Relaxed crystal structures

CaFeB (P4/nmm), relaxed in r2SCAN+rVV10:
{"group": "P4/nmm", "origin": 2, "cell": {"a": 3.609, "c": 8.094}, "sites": [["Ca", "2c", 0.25, 0.25, 0.2932], ["Fe", "2a", 0.75, 0.25, 0], ["B", "2c", 0.25, 0.25, 0.898]]}

LiFeP (P4/nmm), relaxed in r2SCAN+rVV10:
{"group": "P4/nmm", "origin": 2, "cell": {"a": 3.713, "c": 6.003}, "sites": [["Li", "2c", 0.25, 0.25, 0.3491], ["Fe", "2a", 0.75, 0.25, 0], ["P", "2c", 0.25, 0.25, 0.7769]]}

LiFeAs (P4/nmm), relaxed in r2SCAN+rVV10:
{"group": "P4/nmm", "origin": 2, "cell": {"a": 3.84, "c": 6.297}, "sites": [["Li", "2c", 0.25, 0.25, 0.3425], ["Fe", "2a", 0.75, 0.25, 0], ["As", "2c", 0.25, 0.25, 0.7611]]}

CaFeGe (P4/nmm), relaxed in r2SCAN+rVV10:
{"group": "P4/nmm", "origin": 2, "cell": {"a": 4.149, "c": 6.906}, "sites": [["Ca", "2c", 0.25, 0.25, 0.3284], ["Fe", "2a", 0.75, 0.25, 0], ["Ge", "2c", 0.25, 0.25, 0.7938]]}

CaFeSi (P4/nmm), relaxed in r2SCAN+rVV10:
{"group": "P4/nmm", "origin": 2, "cell": {"a": 4.119, "c": 6.715}, "sites": [["Ca", "2c", 0.25, 0.25, 0.3282], ["Fe", "2a", 0.75, 0.25, 0], ["Si", "2c", 0.25, 0.25, 0.8118]]}

NaFeP (P4/nmm), relaxed in r2SCAN+rVV10:
{"group": "P4/nmm", "origin": 2, "cell": {"a": 3.902, "c": 6.623}, "sites": [["Na", "2c", 0.25, 0.25, 0.3558], ["Fe", "2a", 0.75, 0.25, 0], ["P", "2c", 0.25, 0.25, 0.8058]]}

LiFeSi (P21/m), relaxed in r2SCAN+rVV10:
{"group": "P2_1/m", "cell": {"a": 2.845, "b": 4.044, "c": 6.987, "beta": 91.49}, "sites": [["Li", "2e", 0.2431, 0.25, 0.117], ["Fe", "2e", 0.7208, 0.25, 0.4526], ["Si", "2e", 0.2288, 0.25, 0.7255]]}

MgFeP (P4/nmm), relaxed in r2SCAN+rVV10:
{"group": "P4/nmm", "origin": 2, "cell": {"a": 3.72, "c": 6.357}, "sites": [["Mg", "2c", 0.25, 0.25, 0.3403], ["Fe", "2a", 0.75, 0.25, 0], ["P", "2c", 0.25, 0.25, 0.7497]]}

SrFeSi (P4/nmm), relaxed in r2SCAN+rVV10:
{"group": "P4/nmm", "origin": 2, "cell": {"a": 4.25, "c": 7.144}, "sites": [["Sr", "2c", 0.25, 0.25, 0.3254], ["Fe", "2a", 0.75, 0.25, 0], ["Si", "2c", 0.25, 0.25, 0.8283]]}

FeZnGe (P4/nmm), relaxed in r2SCAN+rVV10:
{"group": "P4/nmm", "origin": 2, "cell": {"a": 3.763, "c": 6.053}, "sites": [["Zn", "2c", 0.25, 0.25, 0.309], ["Fe", "2a", 0.75, 0.25, 0], ["Ge", "2c", 0.25, 0.25, 0.7177]]}

FeGaGe (P4/nmm), relaxed in r2SCAN+rVV10:
{"group": "P4/nmm", "origin": 2, "cell": {"a": 4.032, "c": 5.472}, "sites": [["Ga", "2c", 0.25, 0.25, 0.2812], ["Fe", "2a", 0.75, 0.25, 0], ["Ge", "2c", 0.25, 0.25, 0.7356]]}
